Relaxed point defects in HgMg9Al4Se16 (C2)

Each is one defect in a periodic cell, named by the atoms that it adds and removes. Nearby atoms may have rearranged, and its site needn't be the most stable one. Unless it was free, the lattice is the bulk crystal's, which may come from another functional.

Mg in place of one Se atom (Al8Hg2Mg19Se31, charge +1, atomic moments summing to 0.4 μB), relaxed in r2SCAN:
60
Lattice="-8.1407 0 -8.3565 -8.5398 0 8.3531 -4.1701 11.2638 -0.0009" pbc="T T T"
Se -12.405 7.114 -6.251
Mg -10.359 5.576 -6.21
Se -8.377 1.176 -6.146
Se -6.298 3.986 -4.255
Al -8.302 2.568 -4.181
Mg -12.431 8.695 -4.152
Se -10.264 10.078 -4.173
Mg -12.459 2.595 -4.088
Se -10.267 4.026 -4.093
Mg -8.365 8.388 -4.061
Se -14.58 10.088 -3.992
Se -8.203 1.253 -2.191
Mg -6.315 5.498 -2.123
Se -12.473 7.054 -2.126
Al -10.367 11.13 -2.068
Se -4.113 1.323 -1.961
Mg -14.543 5.595 -2.035
Mg -10.323 5.671 -2.04
Se -16.626 7.017 -2.035
Mg -6.236 10.894 -1.971
Se -12.565 1.245 -1.906
Se -8.235 7.066 -1.901
Mg -4.334 8.448 -0.116
Mg -8.327 2.527 0.026
Al -12.51 2.624 0.045
Se -10.506 4.005 -0.019
Se -2.205 4.059 0.015
Mg -12.329 8.596 -0.011
Se -10.223 10.047 -0.025
Se -19.066 10.108 0.041
Se -14.446 10.121 0.019
Mg -16.694 2.637 0.131
Al -4.19 2.674 0.09
Se -14.501 4.039 0.077
Se -6.178 4.042 0.07
Hg -16.728 8.797 0.069
Hg -7.247 9.463 0.251
Se -12.556 1.232 1.997
Se -4.336 1.334 2.04
Mg -10.357 5.657 2.019
Se -8.351 7.202 1.999
Al -10.471 0.004 2.064
Mg -14.646 5.665 2.107
Mg -6.372 5.673 2.131
Se -16.808 6.983 2.131
Se -12.494 7.025 2.067
Se -8.415 1.255 2.28
Al -6.533 11.184 2.292
Se -14.753 9.88 4.042
Mg -12.618 2.644 4.125
Mg -12.532 8.533 4.14
Al -8.505 2.685 4.174
Se -10.451 4.105 4.183
Se -6.508 4.051 4.199
Mg -8.445 8.519 4.21
Se -10.515 10.055 4.257
Se -8.529 1.312 6.219
Se -12.745 6.946 6.164
Mg -10.582 5.633 6.297
Al -10.61 11.166 6.316

Mg in place of one Se atom (Al8Hg2Mg19Se31, charge -1, atomic moments summing to 0.4 μB), loosely relaxed in r2SCAN:
60
Lattice="-8.1407 0 -8.3565 -8.5398 0 8.3531 -4.1701 11.2638 -0.0009" pbc="T T T"
Se -8.191 1.415 -6.161
Mg -10.281 5.568 -6.201
Se -12.394 6.974 -6.194
Se -14.504 10.05 -4.46
Se -6.247 4.08 -4.263
Al -8.251 2.688 -4.197
Mg -12.384 8.672 -4.199
Se -10.2 10.024 -4.231
Mg -12.497 2.424 -4.08
Se -10.316 3.988 -4.092
Mg -8.254 8.395 -4.129
Se -8.129 1.21 -2.342
Al -10.26 11.153 -2.161
Mg -6.309 5.395 -2.057
Mg -14.431 5.561 -2.065
Mg -10.385 5.602 -2.057
Se -16.5 6.912 -2.131
Se -8.272 6.924 -2.066
Se -12.434 7.139 -2.07
Se -4.019 1.313 -1.973
Se -12.644 1.202 -1.807
Al -18.383 10.557 -1.612
Mg -5.852 11.079 -1.616
Hg -17.06 9.063 -0.053
Se -10.175 10.09 -0.101
Mg -8.607 1.982 0.022
Mg -16.677 2.777 0.05
Se -10.488 3.908 -0.041
Se -6.304 3.863 0.042
Se -2.264 4.115 0.017
Mg -4.714 8.212 -0.019
Mg -12.33 8.756 0.014
Hg -7.413 9.144 -0.045
Al -12.507 2.581 0.113
Al -4.223 2.67 0.066
Se -14.406 4.104 0.117
Se -14.209 10.476 0.133
Al -2.11 0.053 1.867
Mg -10.444 5.68 1.906
Se -8.371 7.078 1.92
Se -4.233 1.291 1.988
Mg -6.374 5.552 2.043
Se -16.778 7.076 2.007
Se -12.506 1.22 2.099
Mg -14.62 5.767 2.089
Se -12.498 7.174 2.081
Al -10.356 0.055 2.275
Se -8.354 1.363 2.471
Se -10.543 4.289 4.082
Mg -8.352 8.417 4.123
Mg -12.587 2.696 4.169
Al -8.526 2.974 4.196
Se -6.368 4.098 4.153
Mg -12.505 8.549 4.284
Se -14.681 9.963 4.292
Se -10.406 9.941 4.461
Se -8.579 1.743 6.133
Se -12.759 6.858 6.223
Mg -10.514 5.656 6.289
Se -12.237 10.447 8.062

Hg in place of one Se atom (Al8Hg3Mg18Se31, charge +2), relaxed in r2SCAN:
60
Lattice="-8.1407 0 -8.3565 -8.5398 0 8.3531 -4.1701 11.2638 -0.0009" pbc="T T T"
Mg -10.287 5.57 -6.251
Se -12.349 7.08 -6.251
Se -8.147 1.342 -6.185
Al -10.237 0.223 -6.129
Se -14.5 10.045 -4.35
Al -8.211 2.674 -4.164
Se -10.256 4.002 -4.167
Se -6.199 4.033 -4.219
Mg -8.227 8.588 -4.243
Mg -12.343 8.68 -4.193
Mg -12.445 2.534 -4.139
Se -10.251 10.112 -4.148
Se -8.258 1.295 -2.223
Se -8.234 6.952 -2.208
Al -14.566 0.004 -2.064
Mg -6.153 5.503 -2.085
Mg -14.514 5.6 -2.094
Mg -10.409 5.597 -2.129
Se -16.575 7.07 -2.116
Se -12.46 7.097 -2.143
Al -10.387 11.255 -2.106
Se -12.486 1.249 -1.937
Se -4.101 1.252 -1.923
Hg -6.251 10.54 -0.499
Hg -8.807 8.39 -0.12
Mg -3.979 8.409 -0.052
Al -12.489 2.632 0.013
Mg -8.364 2.566 0.011
Mg -16.629 2.733 -0.012
Al -4.154 2.693 -0.005
Se -6.162 4.037 0.049
Se -14.436 4.105 0.043
Se -10.509 4.052 -0.05
Se -2.186 4.101 -0.047
Mg -12.547 8.555 0.005
Hg -16.692 8.807 0.009
Se -14.478 10.198 0.036
Se -10.562 10.234 0.048
Se -18.944 10.215 0.057
Se -4.203 1.273 1.93
Se -12.535 1.271 1.977
Al -10.466 0.005 2.145
Mg -10.477 5.536 2.091
Mg -6.288 5.617 2.104
Mg -14.606 5.678 2.105
Se -16.761 7.008 2.081
Se -8.4 7.018 2.112
Se -12.488 7.079 2.122
Se -8.412 1.303 2.243
Mg -12.588 8.7 4.138
Mg -12.57 2.548 4.174
Al -8.453 2.662 4.194
Se -6.44 4.039 4.161
Se -10.438 4.055 4.228
Mg -8.478 8.617 4.176
Se -14.726 10.09 4.212
Se -10.492 10.141 4.228
Se -8.484 1.331 6.199
Mg -10.545 5.687 6.241
Se -12.694 7.063 6.174

Hg in place of one Se atom (Al8Hg3Mg18Se31, charge -2), relaxed in r2SCAN:
60
Lattice="-8.1407 0 -8.3565 -8.5398 0 8.3531 -4.1701 11.2638 -0.0009" pbc="T T T"
Se -12.323 7.17 -6.366
Mg -10.32 5.587 -6.248
Se -8.361 1.304 -5.985
Mg -12.449 8.732 -4.251
Se -6.188 3.989 -4.23
Se -14.601 10.079 -4.215
Mg -12.401 2.678 -4.109
Al -8.228 2.653 -4.094
Se -10.224 4.107 -4.079
Mg -8.24 8.547 -4.062
Se -10.278 10.095 -4.127
Mg -6.258 5.548 -2.173
Se -12.537 7.073 -2.193
Se -8.221 1.293 -2.139
Mg -10.364 5.753 -2.074
Se -12.499 1.253 -1.976
Mg -14.563 5.54 -2.047
Se -16.606 6.994 -1.994
Se -8.235 7.039 -1.999
Al -10.373 11.139 -1.996
Se -4.145 1.248 -1.883
Hg -5.635 10.957 -0.511
Mg -4.424 8.508 -0.328
Se -10.603 4.059 -0.068
Mg -12.421 8.583 -0.058
Se -19.028 10.091 -0.112
Mg -16.87 2.301 0.035
Al -12.573 2.613 -0.014
Mg -8.359 2.67 -0.019
Se -14.605 3.947 0.044
Se -2.209 4.029 -0.003
Se -6.176 4.124 0.012
Se -10.341 9.962 -0.014
Se -14.423 10.182 -0.032
Al -4.225 2.658 0.064
Hg -16.721 8.873 0.118
Hg -7.374 8.933 0.465
Al -2.386 0.005 2.003
Se -12.521 1.253 1.952
Mg -6.312 5.783 2.03
Se -12.613 7.04 2.04
Se -8.381 1.343 2.141
Se -4.417 1.425 2.072
Mg -10.588 5.521 2.098
Mg -14.695 5.588 2.068
Al -14.598 11.26 2.055
Se -8.535 6.897 2.213
Se -16.78 7.012 2.179
Al -8.351 2.787 4.027
Se -6.377 4.198 4.082
Mg -12.622 8.636 4.115
Se -14.719 10.094 4.106
Mg -12.593 2.469 4.213
Se -10.462 3.995 4.198
Mg -8.437 8.477 4.23
Se -10.484 10.013 4.164
Se -8.312 1.475 5.964
Se -12.665 6.898 6.038
Al -10.603 11.217 6.18
Mg -10.532 5.568 6.26

Hg in place of one Se atom (Al8Hg3Mg18Se31, charge -1, atomic moments summing to 0.4 μB), relaxed in r2SCAN:
60
Lattice="-8.1407 0 -8.3565 -8.5398 0 8.3531 -4.1701 11.2638 -0.0009" pbc="T T T"
Se -12.319 7.121 -6.295
Al -10.343 0.225 -6.214
Mg -10.299 5.562 -6.232
Se -8.209 1.387 -5.981
Se -14.571 10.075 -4.307
Se -6.168 4.017 -4.212
Mg -8.26 8.528 -4.164
Mg -12.411 8.717 -4.223
Mg -12.444 2.627 -4.097
Se -10.253 4.047 -4.086
Se -10.269 10.104 -4.137
Al -8.201 2.698 -4.043
Se -8.299 6.917 -2.185
Se -12.555 7.095 -2.165
Se -8.191 1.281 -2.13
Mg -6.234 5.541 -2.14
Mg -10.447 5.686 -2.081
Se -16.625 7.052 -2.076
Se -12.535 1.225 -1.954
Mg -14.588 5.58 -2.048
Al -10.329 11.132 -2
Se -4.11 1.261 -1.884
Hg -5.802 11.017 -0.355
Mg -4.448 8.485 -0.18
Se -10.599 4.035 -0.059
Se -19.104 10.127 -0.067
Mg -16.787 2.425 0.035
Al -12.57 2.6 0.002
Mg -8.36 2.644 0.002
Se -14.571 3.988 0.041
Se -2.199 4.045 -0.011
Se -6.175 4.111 0.043
Mg -12.392 8.6 -0.025
Hg -7.339 8.605 0.016
Hg -16.767 8.885 0.04
Se -10.25 9.921 -0.032
Se -14.441 10.161 -0.008
Al -4.212 2.677 0.054
Se -12.546 1.237 1.966
Se -4.342 1.383 2.05
Mg -10.548 5.539 2.082
Mg -14.675 5.615 2.077
Mg -6.318 5.744 2.088
Se -8.503 6.949 2.124
Se -16.78 7.008 2.086
Se -12.581 7.046 2.065
Al -14.62 11.25 2.076
Se -8.4 1.323 2.171
Al -8.405 2.756 4.067
Se -6.416 4.147 4.128
Mg -8.468 8.529 4.14
Mg -12.63 8.638 4.121
Se -14.743 10.071 4.122
Mg -12.58 2.487 4.205
Se -10.469 4.034 4.207
Se -10.515 10.052 4.179
Se -8.409 1.428 6.017
Se -12.693 6.975 6.115
Al -10.65 11.225 6.211
Mg -10.558 5.626 6.267

Hg in place of one Al atom (Al7Hg3Mg18Se32, charge -1), relaxed in r2SCAN:
60
Lattice="-8.1407 0 -8.3565 -8.5398 0 8.3531 -4.1701 11.2638 -0.0009" pbc="T T T"
Se -8.166 1.131 -6.382
Mg -10.325 5.584 -6.247
Se -12.338 7.133 -6.24
Se -14.551 10.108 -4.301
Mg -12.42 2.564 -4.201
Hg -8.234 2.551 -4.188
Se -10.455 4.161 -4.159
Se -6.028 4.166 -4.212
Mg -8.249 8.564 -4.172
Mg -12.42 8.732 -4.178
Se -10.274 10.088 -4.063
Mg -14.527 5.558 -2.098
Mg -6.148 5.573 -2.111
Mg -10.446 5.67 -2.129
Se -16.584 7.018 -2.134
Se -8.264 6.957 -2.14
Se -12.535 7.122 -2.123
Se -8.31 1.135 -1.99
Se -12.496 1.287 -1.969
Al -10.403 11.233 -1.989
Se -4.167 1.285 -1.947
Se -10.538 4.072 -0.056
Se -2.193 4.098 -0.052
Se -6.183 10.122 -0.116
Mg -16.698 2.621 -0.038
Al -12.512 2.639 -0.001
Mg -8.321 2.622 0.023
Al -4.165 2.656 -0.006
Se -14.489 4.075 0.041
Se -6.137 4.093 0.049
Mg -12.502 8.583 0.006
Mg -4.174 8.594 -0.009
Hg -16.677 8.738 0.004
Hg -8.34 8.662 -0.031
Se -18.866 10.172 -0.004
Se -14.488 10.168 -0.001
Se -10.496 10.12 0.102
Se -4.175 1.286 1.932
Se -12.528 1.288 1.968
Al -6.279 11.239 1.975
Mg -10.496 5.539 2.091
Mg -14.602 5.675 2.113
Mg -6.269 5.67 2.106
Se -16.766 7 2.106
Se -8.425 6.972 2.125
Se -12.495 7.095 2.115
Al -14.641 11.258 2.091
Se -8.421 1.316 2.221
Se -6.442 4.048 4.131
Se -14.738 10.076 4.128
Mg -12.597 2.575 4.193
Al -8.436 2.665 4.174
Se -10.427 4.05 4.228
Mg -8.432 8.585 4.153
Mg -12.601 8.69 4.168
Se -10.478 10.095 4.21
Se -8.461 1.311 6.122
Mg -10.581 5.678 6.249
Se -12.669 7.112 6.233
Al -10.579 11.257 6.258

Al in place of one Se atom (Al9Hg2Mg18Se31, charge +1), relaxed in r2SCAN:
60
Lattice="-8.1407 0 -8.3565 -8.5398 0 8.3531 -4.1701 11.2638 -0.0009" pbc="T T T"
Al -10.174 0.397 -6.479
Mg -10.305 5.525 -6.17
Se -12.39 6.988 -6.199
Se -8.06 1.449 -6.056
Se -14.499 10.107 -4.689
Se -6.17 4.017 -4.152
Mg -8.284 8.481 -4.194
Mg -12.409 8.725 -4.24
Se -10.254 10.101 -4.158
Mg -12.469 2.521 -4.057
Al -8.205 2.684 -4.05
Se -10.278 3.986 -4.05
Se -8.304 6.9 -2.18
Se -16.618 7.13 -2.235
Se -12.539 7.12 -2.166
Se -8.199 1.246 -2.142
Mg -6.239 5.521 -2.072
Mg -14.586 5.633 -2.068
Mg -10.467 5.646 -2.045
Al -10.38 11.095 -2.034
Se -12.616 1.188 -1.872
Se -4.064 1.261 -1.841
Al -6.317 11.237 -0.716
Hg -7.534 8.933 -0.437
Se -10.557 4.001 -0.019
Se -2.201 4.121 -0.018
Mg -4.312 8.334 -0.024
Mg -12.403 8.562 0.009
Hg -16.737 8.75 -0.024
Se -10.258 9.96 -0.02
Se -14.477 10.11 0.046
Mg -8.373 2.537 0.059
Al -12.545 2.606 0.053
Mg -16.679 2.71 0.111
Al -4.208 2.761 0.101
Se -14.481 4.099 0.05
Se -6.221 4.067 0.082
Se -19.106 10.057 0.091
Se -8.39 7.101 1.87
Se -12.581 1.219 2.002
Se -4.254 1.385 2.011
Mg -14.62 5.645 2.146
Mg -10.412 5.608 2.051
Se -16.781 6.966 2.068
Se -12.505 7.048 2.124
Al -14.68 11.206 2.131
Mg -6.404 5.613 2.192
Se -8.457 1.242 2.285
Mg -8.443 8.643 3.947
Mg -12.57 2.536 4.174
Al -8.549 2.606 4.22
Se -10.464 4.066 4.222
Mg -12.629 8.644 4.151
Se -14.781 10.036 4.201
Se -6.537 3.972 4.253
Se -10.546 10.101 4.262
Se -12.736 7.01 6.176
Se -8.631 1.226 6.305
Mg -10.561 5.707 6.258
Al -10.675 11.124 6.362

Al in place of one Se atom (Al9Hg2Mg18Se31, charge +3), relaxed in r2SCAN:
60
Lattice="-8.1407 0 -8.3565 -8.5398 0 8.3531 -4.1701 11.2638 -0.0009" pbc="T T T"
Mg -10.303 5.526 -6.163
Se -8.166 1.283 -6.091
Se -12.378 7.01 -6.147
Al -10.285 0.376 -5.689
Se -6.25 4.079 -4.213
Se -10.254 10.083 -4.199
Mg -12.553 2.554 -4.096
Al -8.218 2.684 -4.102
Se -10.297 3.957 -4.086
Mg -8.395 8.358 -4.137
Mg -12.366 8.657 -4.126
Se -14.536 10.049 -4.076
Se -8.206 1.28 -2.19
Se -16.628 7.085 -2.143
Se -12.494 7.066 -2.09
Al -10.406 11.144 -2.116
Se -4.096 1.347 -2.017
Mg -6.268 5.492 -2.041
Mg -14.57 5.619 -2.046
Mg -10.416 5.605 -2.035
Se -8.287 6.962 -2.023
Se -12.628 1.231 -1.906
Al -6.417 10.933 -1.941
Hg -7.648 9.207 -0.364
Al -12.532 2.62 0.044
Se -10.52 3.984 -0.005
Se -2.189 4.085 0.002
Mg -3.971 8.236 0.016
Mg -12.378 8.596 0.016
Hg -16.703 8.793 -0.013
Se -10.295 10.113 -0.038
Mg -8.355 2.497 0.06
Mg -16.696 2.679 0.101
Al -4.134 2.685 0.075
Se -6.159 3.978 0.101
Se -14.51 4.053 0.056
Se -19.028 10.139 0.111
Se -14.458 10.144 0.099
Se -8.302 7.284 1.844
Se -12.611 1.238 2.01
Se -4.229 1.212 1.979
Mg -10.335 5.72 1.96
Al -10.524 0.047 2.118
Mg -6.395 5.65 2.133
Mg -14.627 5.688 2.082
Se -16.794 6.986 2.064
Se -12.487 7.062 2.108
Se -8.444 1.226 2.32
Mg -12.597 2.722 4.065
Se -10.444 4.16 4.148
Mg -8.492 8.578 4.081
Al -8.576 2.664 4.192
Se -6.567 4.015 4.217
Mg -12.543 8.557 4.178
Se -14.803 9.935 4.192
Se -10.553 10.105 4.245
Se -12.738 6.979 6.211
Se -8.696 1.202 6.266
Mg -10.56 5.662 6.261
Al -10.645 11.123 6.344

Al in place of one Se atom (Al9Hg2Mg18Se31, charge +5), loosely relaxed in r2SCAN:
60
Lattice="-8.1407 0 -8.3565 -8.5398 0 8.3531 -4.1701 11.2638 -0.0009" pbc="T T T"
Se -8.098 1.264 -6.064
Mg -10.268 5.53 -6.106
Se -12.333 7.021 -6.147
Al -10.212 0.376 -5.613
Se -6.271 4.131 -4.188
Se -10.251 10.087 -4.177
Mg -12.551 2.505 -4.148
Al -8.191 2.684 -4.097
Se -10.295 3.894 -4.111
Mg -8.379 8.429 -4.121
Mg -12.364 8.631 -4.121
Se -14.502 10.037 -4.018
Se -8.183 1.303 -2.168
Mg -10.463 5.499 -2.08
Se -8.271 6.843 -2.124
Se -16.622 7.08 -2.078
Se -12.455 7.065 -2.076
Al -10.478 11.086 -2.104
Se -4.068 1.298 -1.968
Mg -6.139 5.48 -1.984
Mg -14.546 5.639 -2.037
Al -18.617 11.087 -2.029
Se -12.548 1.26 -1.925
Hg -8.953 8.243 -0.067
Al -12.533 2.63 0.034
Mg -8.339 2.567 0.046
Se -10.526 3.986 0.007
Se -2.135 4.114 0.033
Mg -3.632 8.139 0.044
Mg -12.564 8.575 0.022
Hg -16.709 8.806 0.028
Se -14.51 10.213 -0.018
Al -4.032 2.694 0.146
Se -6.082 3.945 0.095
Se -14.485 4.079 0.064
Se -18.997 10.236 0.116
Se -10.538 10.23 0.088
Mg -16.657 2.731 0.185
Al -10.496 0.12 1.99
Se -4.153 1.131 1.954
Se -12.612 1.235 1.992
Mg -10.52 5.545 2.08
Mg -6.285 5.604 2.092
Mg -14.649 5.71 2.086
Se -16.791 7.044 2.106
Se -12.529 7.092 2.131
Se -8.415 6.973 2.161
Se -8.395 1.26 2.27
Mg -12.719 2.699 4.047
Al -8.469 2.776 4.082
Se -14.733 9.991 4.098
Se -10.498 4.029 4.222
Se -6.475 4.073 4.193
Mg -12.441 8.568 4.198
Mg -8.467 8.596 4.19
Se -10.494 10.153 4.2
Al -10.556 0.388 5.693
Se -8.5 1.387 6.199
Mg -10.529 5.633 6.248
Se -12.674 7.016 6.224

Al in place of one Se atom (Al9Hg2Mg18Se31, charge -1), loosely relaxed in r2SCAN:
60
Lattice="-8.1407 0 -8.3565 -8.5398 0 8.3531 -4.1701 11.2638 -0.0009" pbc="T T T"
Se -12.38 7.169 -6.433
Mg -10.354 5.608 -6.254
Se -8.229 1.345 -6.04
Se -14.552 10.109 -4.422
Mg -12.437 8.722 -4.315
Se -6.138 3.958 -4.175
Mg -12.393 2.659 -4.077
Al -8.203 2.663 -4.114
Se -10.214 4.095 -4.095
Mg -8.234 8.491 -4.052
Se -10.251 10.062 -4.107
Se -8.193 1.289 -2.165
Se -12.518 7.07 -2.24
Mg -6.243 5.533 -2.125
Mg -14.556 5.569 -2.064
Mg -10.356 5.715 -2.065
Se -16.6 7.037 -2.056
Se -8.232 7.011 -1.974
Al -10.4 11.085 -1.987
Se -12.529 1.261 -1.937
Se -4.012 1.089 -1.784
Al -6.072 10.808 -0.655
Mg -4.399 8.614 -0.368
Mg -12.516 8.533 -0.077
Al -12.538 2.617 0.028
Mg -8.334 2.588 0.018
Se -10.556 4.033 -0.048
Se -6.155 4.055 0.022
Se -2.194 4.052 -0.007
Se -19.011 10.124 -0.001
Se -14.51 10.141 -0.028
Mg -16.745 2.502 0.078
Al -4.176 2.64 0.099
Se -14.533 4.019 0.052
Hg -16.76 8.787 0.101
Se -10.536 10.048 0.062
Hg -7.728 9.099 0.399
Al -2.259 0.147 1.867
Se -12.542 1.242 1.985
Se -4.355 1.413 2.091
Mg -10.534 5.531 2.094
Mg -14.657 5.583 2.131
Mg -6.321 5.705 2.061
Se -12.58 7.031 2.053
Se -8.49 6.953 2.147
Al -14.635 11.232 2.061
Se -8.412 1.297 2.217
Se -16.776 6.981 2.174
Al -8.415 2.703 4.136
Se -6.429 4.115 4.134
Mg -12.607 8.637 4.107
Se -14.735 10.054 4.105
Se -10.466 4.004 4.229
Mg -8.415 8.553 4.167
Se -10.493 10.049 4.226
Mg -12.539 2.403 4.269
Se -8.436 1.371 6.116
Se -12.681 6.937 6.062
Mg -10.542 5.618 6.266
Al -10.612 11.208 6.268

Al in place of one Se atom (Al9Hg2Mg18Se31, charge -3), loosely relaxed in r2SCAN:
60
Lattice="-8.1407 0 -8.3565 -8.5398 0 8.3531 -4.1701 11.2638 -0.0009" pbc="T T T"
Mg -10.246 5.584 -6.238
Se -12.385 6.998 -6.13
Al -14.363 11.148 -6.079
Se -8.215 1.435 -5.911
Mg -8.279 8.476 -4.303
Mg -12.443 2.591 -4.157
Se -6.203 4.117 -4.231
Se -10.333 10.019 -4.152
Se -10.295 4.101 -4.064
Mg -12.487 8.644 -4.086
Al -8.234 2.776 -4.046
Se -14.61 10.028 -3.958
Se -8.255 1.323 -2.157
Se -16.58 6.83 -2.193
Se -8.246 6.915 -2.222
Mg -6.197 5.489 -2.065
Al -10.383 11.196 -2.093
Se -4.248 1.362 -2.034
Mg -14.532 5.472 -2.016
Mg -10.398 5.679 -2.023
Se -12.515 7.044 -2.017
Se -12.564 1.335 -1.946
Al -18.7 10.988 -1.95
Hg -16.954 9.418 -0.73
Hg -7.371 9.1 -0.617
Al -5.786 11.095 -0.183
Se -10.149 9.97 -0.128
Mg -16.866 2.306 0.013
Al -12.544 2.633 0.022
Mg -8.342 2.584 0.03
Se -10.542 4.049 0.004
Se -2.205 4.044 0.008
Se -20.009 10.411 0.019
Al -4.1 2.53 0.068
Se -14.568 3.966 0.111
Se -6.13 4.008 0.078
Mg -4.713 8.353 0.106
Mg -12.288 8.612 0.09
Se -14.244 10.157 0.064
Se -12.513 1.191 1.933
Se -16.825 7.107 1.889
Se -8.433 7.087 1.915
Mg -14.749 5.718 2.043
Se -4.199 1.248 2.069
Mg -10.437 5.613 2.113
Mg -6.397 5.662 2.089
Al -14.551 11.202 2.091
Se -8.383 1.341 2.225
Se -12.545 7.026 2.166
Mg -12.643 2.568 4.087
Al -8.393 2.758 4.122
Se -6.385 4.125 4.114
Mg -8.458 8.423 4.132
Se -10.485 4.04 4.175
Mg -12.653 8.614 4.238
Se -14.769 10.041 4.15
Se -10.525 9.968 4.246
Se -8.291 1.433 5.988
Mg -10.573 5.585 6.288
Se -12.707 6.992 6.291

Al in place of one Se atom (Al9Hg2Mg18Se31, charge +2, atomic moments summing to 0.5 μB), loosely relaxed in r2SCAN:
60
Lattice="-8.1407 0 -8.3565 -8.5398 0 8.3531 -4.1701 11.2638 -0.0009" pbc="T T T"
Se -8.35 1.172 -6.162
Mg -10.333 5.565 -6.187
Se -12.405 7.064 -6.206
Al -8.303 2.566 -4.18
Se -6.308 3.997 -4.244
Se -10.267 10.07 -4.202
Mg -12.456 2.585 -4.105
Se -10.26 4.024 -4.073
Mg -12.425 8.676 -4.142
Se -14.586 10.064 -4.074
Mg -8.38 8.383 -4.046
Se -8.199 1.236 -2.202
Mg -6.312 5.515 -2.109
Se -12.463 7.062 -2.106
Al -10.382 11.111 -2.104
Se -4.068 1.312 -2.002
Mg -14.541 5.606 -2.046
Mg -10.305 5.694 -2.015
Se -16.623 7.038 -2.043
Al -6.28 10.959 -2.009
Se -12.597 1.242 -1.923
Se -8.21 7.123 -1.857
Mg -8.332 2.517 0.013
Al -12.524 2.632 0.022
Se -10.51 4.001 -0.023
Se -6.162 4.011 0.046
Se -2.193 4.077 0.01
Mg -4.188 8.386 -0.032
Mg -12.343 8.592 0.009
Se -10.244 10.083 -0.031
Mg -16.705 2.639 0.118
Al -4.156 2.679 0.084
Se -14.519 4.038 0.056
Hg -16.729 8.791 0.059
Se -19.047 10.141 0.068
Se -14.453 10.123 0.059
Hg -7.377 9.529 0.19
Se -12.585 1.245 1.982
Se -4.31 1.299 2.007
Mg -10.379 5.665 2.009
Se -8.363 7.193 1.981
Al -10.493 0.06 2.062
Mg -6.392 5.648 2.116
Mg -14.658 5.656 2.094
Se -16.799 7.003 2.144
Se -12.519 7.037 2.092
Se -8.423 1.26 2.281
Al -6.492 11.204 2.257
Mg -12.622 2.68 4.081
Se -14.779 9.952 4.112
Al -8.536 2.706 4.155
Se -6.517 4.034 4.202
Se -10.467 4.132 4.183
Mg -12.54 8.544 4.159
Mg -8.471 8.51 4.185
Se -10.531 10.067 4.241
Se -8.614 1.276 6.204
Se -12.756 6.988 6.199
Mg -10.585 5.663 6.296
Al -10.621 11.142 6.312

Al in place of one Se atom (Al9Hg2Mg18Se31, charge +4, atomic moments summing to 0.4 μB), loosely relaxed in r2SCAN:
60
Lattice="-8.1407 0 -8.3565 -8.5398 0 8.3531 -4.1701 11.2638 -0.0009" pbc="T T T"
Se -8.107 1.265 -6.052
Mg -10.285 5.508 -6.134
Se -12.333 7.028 -6.147
Al -10.226 0.391 -5.599
Se -6.216 4.097 -4.186
Mg -12.558 2.537 -4.125
Al -8.168 2.694 -4.091
Se -10.281 3.908 -4.106
Mg -8.375 8.41 -4.14
Mg -12.351 8.638 -4.109
Se -10.245 10.079 -4.141
Se -14.497 10.03 -4.019
Se -8.201 1.308 -2.168
Mg -10.451 5.503 -2.07
Se -8.26 6.839 -2.122
Se -16.597 7.077 -2.054
Se -12.456 7.053 -2.075
Al -10.434 11.151 -2.085
Mg -6.137 5.451 -1.984
Mg -14.54 5.607 -2.036
Al -18.669 11.133 -2.032
Se -12.546 1.257 -1.925
Se -4.126 1.282 -1.917
Hg -8.944 8.291 -0.102
Al -12.534 2.613 0.045
Se -10.527 3.984 0.011
Se -2.157 4.072 0.029
Mg -3.678 8.179 0.041
Mg -12.582 8.584 0.013
Hg -16.691 8.821 0.04
Se -14.508 10.238 -0.025
Mg -8.352 2.547 0.064
Al -4.073 2.651 0.136
Se -6.106 3.948 0.12
Se -14.492 4.061 0.074
Se -18.98 10.23 0.116
Se -10.561 10.234 0.092
Mg -16.666 2.689 0.159
Al -10.506 0.06 2.05
Se -4.176 1.139 2
Se -12.606 1.236 2.005
Mg -10.483 5.579 2.061
Mg -6.291 5.607 2.114
Mg -14.641 5.688 2.1
Se -16.801 7.005 2.09
Se -8.39 7.023 2.141
Se -12.52 7.077 2.106
Se -8.415 1.255 2.291
Mg -12.602 2.669 4.105
Al -8.519 2.739 4.141
Se -14.721 9.857 4.065
Se -10.465 4.14 4.221
Se -6.501 4.064 4.192
Mg -12.444 8.538 4.194
Mg -8.466 8.592 4.214
Se -10.497 10.125 4.221
Al -10.583 0.649 5.24
Se -8.471 1.355 6.223
Se -12.676 7.001 6.242
Mg -10.516 5.647 6.291
